Relaxed surfaces of HfTa2AlC2 (P63/mmc)

Miller indices refer to the conventional cell with roughly a = 3.2 Å, c = 19.1 Å. A slab's termination, or an adsorbate's site, needn't be the most stable one. Unless it was free, the lattice is the bulk crystal's, which may come from another functional.

A (0001) slab with Al beyond the crystal's formula (Al3C4Hf2Ta4), relaxed in r2SCAN:
13
Lattice="3.1458 0 0 -1.5729 2.7244 0 0 0 34.1891" pbc="T T F"
Al 0 0 7.518
Ta 1.573 0.908 9.684
C 0 1.816 10.885
Hf 0 0 12.303
C 1.573 0.908 13.698
Ta 0 1.816 14.904
Al 0 0 17.095
Ta 0 1.816 19.285
C 1.573 0.908 20.491
Hf 0 0 21.886
C 0 1.816 23.304
Ta 1.573 0.908 24.506
Al 0 0 26.672

A (0001) slab with Hf beyond the crystal's formula (Al2C4Hf3Ta4), relaxed in r2SCAN:
13
Lattice="3.1458 0 0 -1.5729 2.7244 0 0 0 34.1891" pbc="T T F"
Hf 0 0 7.575
C 0 1.816 8.872
Ta 1.573 0.908 10.092
Al 0 0 12.307
Ta 1.573 0.908 14.487
C 0 1.816 15.69
Hf 0 0 17.095
C 1.573 0.908 18.499
Ta 0 1.816 19.702
Al 0 0 21.882
Ta 0 1.816 24.097
C 1.573 0.908 25.317
Hf 0 0 26.614
